Relaxed structures: P63/mmc Os(10-10) on P4/nmm SnO(001)

6 cells of Os(10-10) on 5 of SnO(001), with [0001] along [120]; the film is strained by +3.7% and −1.6% in the plane and −0.6% along its normal. The learned potential PET-MAD placed the film on the substrate, for up to three pairs of terminations. DFT then relaxed up to 6 Å on each side of the interface, with the rest of the substrate held and the rest of the film rigid, and the same atoms of each slab alone.

The interface (O50Os60Sn50), relaxed in r2SCAN+rVV10:
160
Lattice="3.7972 7.5945 0 -7.5945 3.7972 0 0 0 48" pbc="T T F"
Sn -3.802 1.901 7.062
Sn -0.005 1.901 7.062
Sn -3.802 5.698 7.062
Sn -0.005 5.698 7.062
Sn -3.802 9.496 7.062
O -0.006 0.004 8.224
O -1.905 1.902 8.224
O -3.803 3.801 8.224
O -0.006 3.801 8.224
O -5.702 5.699 8.224
O -1.905 5.699 8.224
O 1.892 5.699 8.224
O -3.803 7.598 8.224
O -0.006 7.598 8.224
O -1.905 9.496 8.224
Sn -5.7 3.8 9.376
Sn -1.903 3.8 9.376
Sn 1.894 3.8 9.376
Sn -1.903 7.598 9.376
Sn 1.894 7.598 9.376
Sn -3.797 1.899 11.967
Sn 0 1.899 11.967
Sn -3.797 5.696 11.967
Sn 0 5.696 11.967
Sn -3.797 9.493 11.967
O 0 0 13.119
O -1.899 1.899 13.119
O -3.797 3.797 13.119
O 0 3.797 13.119
O -5.696 5.696 13.119
O -1.899 5.696 13.119
O 1.899 5.696 13.119
O -3.797 7.594 13.119
O 0 7.594 13.119
O -1.899 9.493 13.119
Sn -5.696 3.797 14.271
Sn -1.899 3.797 14.271
Sn 1.899 3.797 14.271
Sn -1.899 7.594 14.271
Sn 1.899 7.594 14.271
Sn -3.797 1.899 16.738
Sn 0 1.899 16.738
Sn -3.797 5.696 16.738
Sn 0 5.696 16.738
Sn -3.797 9.493 16.738
O 0 0 17.89
O -1.899 1.899 17.89
O -3.797 3.797 17.89
O 0 3.797 17.89
O -5.696 5.696 17.89
O -1.899 5.696 17.89
O 1.899 5.696 17.89
O -3.797 7.594 17.89
O 0 7.594 17.89
O -1.899 9.493 17.89
Sn -5.696 3.797 19.041
Sn -1.899 3.797 19.041
Sn 1.899 3.797 19.041
Sn -1.899 7.594 19.041
Sn 1.899 7.594 19.041
Sn -3.797 1.899 21.509
Sn 0 1.899 21.509
Sn -3.797 5.696 21.509
Sn 0 5.696 21.509
Sn -3.797 9.493 21.509
O 0 0 22.66
O -1.899 1.899 22.66
O -3.797 3.797 22.66
O 0 3.797 22.66
O -5.696 5.696 22.66
O -1.899 5.696 22.66
O 1.899 5.696 22.66
O -3.797 7.594 22.66
O 0 7.594 22.66
O -1.899 9.493 22.66
Sn -5.696 3.797 23.812
Sn -1.899 3.797 23.812
Sn 1.899 3.797 23.812
Sn -1.899 7.594 23.812
Sn 1.899 7.594 23.812
Sn -3.8 5.671 26.333
Sn -3.791 9.514 26.31
Sn -0.025 1.975 26.385
Sn 0.052 9.42 26.419
Sn -0.002 5.676 26.535
O -7.406 3.83 27.253
O -1.889 2.093 27.403
O -3.962 3.775 27.381
O -3.761 7.572 27.43
O -1.983 5.571 27.602
O 2.008 5.713 27.564
O -5.67 5.821 27.568
O -1.923 9.389 27.599
O 0.012 7.544 27.726
O 0.041 3.852 27.763
Sn -5.736 3.807 28.454
Sn -5.604 7.612 28.701
Sn -2.025 7.581 28.668
Sn -1.911 3.71 28.776
Sn 1.704 7.293 29.102
Os -0.842 1.405 30.854
Os -3.366 2.683 30.869
Os 1.066 5.272 30.905
Os -1.52 6.412 30.945
Os -3.996 7.763 30.9
Os -5.881 3.966 30.973
Os -1.115 3.962 31.634
Os -3.716 5.237 31.644
Os -6.252 6.474 31.641
Os -4.275 10.266 31.638
Os 0.681 7.793 31.671
Os -1.77 9.031 31.659
Os 0.403 0.81 33.202
Os -2.1 2.063 33.16
Os -4.616 3.314 33.211
Os -0.202 5.851 33.208
Os -2.749 7.121 33.21
Os -5.27 8.394 33.188
Os -2.422 4.58 33.949
Os -4.953 5.86 33.943
Os 2.007 7.126 33.948
Os -3.057 9.665 33.946
Os 0.109 3.329 33.951
Os -0.525 8.374 33.957
Os -0.848 1.43 35.548
Os -3.366 2.69 35.548
Os -5.904 3.96 35.539
Os 1.065 5.222 35.549
Os -1.477 6.49 35.549
Os -4.01 7.759 35.544
Os -1.158 3.959 36.309
Os -3.69 5.225 36.309
Os -6.221 6.49 36.309
Os 0.74 7.756 36.309
Os -1.791 9.022 36.309
Os -4.323 10.288 36.309
Os -2.105 2.061 37.91
Os -4.637 3.326 37.91
Os -7.168 4.592 37.91
Os -0.207 5.858 37.91
Os -2.738 7.123 37.91
Os -5.269 8.389 37.91
Os 0.111 3.325 38.689
Os -2.421 4.591 38.689
Os -4.952 5.857 38.689
Os 2.009 7.122 38.689
Os -0.522 8.388 38.689
Os -3.054 9.654 38.689
Os -0.84 1.431 40.248
Os -3.371 2.697 40.248
Os -5.902 3.963 40.248
Os 1.059 5.229 40.248
Os -1.472 6.494 40.248
Os -4.004 7.76 40.248
Os -1.153 3.961 40.891
Os -3.685 5.226 40.891
Os -6.216 6.492 40.891
Os 0.745 7.758 40.891
Os -1.786 9.024 40.891
Os -4.317 10.29 40.891

The strained slab of P63/mmc Os(10-10) alone (Os60), relaxed in r2SCAN+rVV10:
60
Lattice="3.7972 7.5945 0 -7.5945 3.7972 0 0 0 23.04" pbc="T T F"
Os -0.832 1.42 6.546
Os -3.364 2.686 6.546
Os -5.895 3.951 6.546
Os 1.066 5.217 6.546
Os -1.465 6.483 6.546
Os -3.997 7.748 6.546
Os -1.15 3.951 7.22
Os -3.681 5.217 7.22
Os -6.213 6.483 7.22
Os 0.749 7.749 7.22
Os -1.783 9.014 7.22
Os -4.314 10.28 7.22
Os -2.098 2.053 8.784
Os -4.63 3.318 8.784
Os -7.161 4.584 8.784
Os -0.2 5.85 8.784
Os -2.731 7.115 8.784
Os -5.263 8.381 8.784
Os 0.117 3.318 9.548
Os -2.415 4.584 9.548
Os -4.946 5.85 9.548
Os 2.015 7.115 9.548
Os -0.516 8.381 9.548
Os -3.048 9.647 9.548
Os -0.833 1.42 11.141
Os -3.365 2.686 11.141
Os -5.896 3.951 11.141
Os 1.065 5.217 11.141
Os -1.466 6.483 11.141
Os -3.998 7.749 11.141
Os -1.15 3.951 11.899
Os -3.681 5.217 11.899
Os -6.213 6.483 11.899
Os 0.749 7.749 11.899
Os -1.783 9.014 11.899
Os -4.314 10.28 11.899
Os -2.097 2.053 13.499
Os -4.628 3.319 13.499
Os -7.16 4.584 13.499
Os -0.198 5.85 13.499
Os -2.73 7.116 13.499
Os -5.261 8.382 13.499
Os 0.119 3.318 14.278
Os -2.413 4.583 14.278
Os -4.944 5.849 14.278
Os 2.018 7.115 14.278
Os -0.514 8.381 14.278
Os -3.045 9.646 14.278
Os -0.831 1.424 15.837
Os -3.363 2.69 15.837
Os -5.894 3.955 15.837
Os 1.067 5.221 15.837
Os -1.464 6.487 15.837
Os -3.996 7.753 15.837
Os -1.145 3.953 16.48
Os -3.676 5.219 16.48
Os -6.208 6.485 16.48
Os 0.754 7.75 16.48
Os -1.778 9.016 16.48
Os -4.309 10.282 16.48
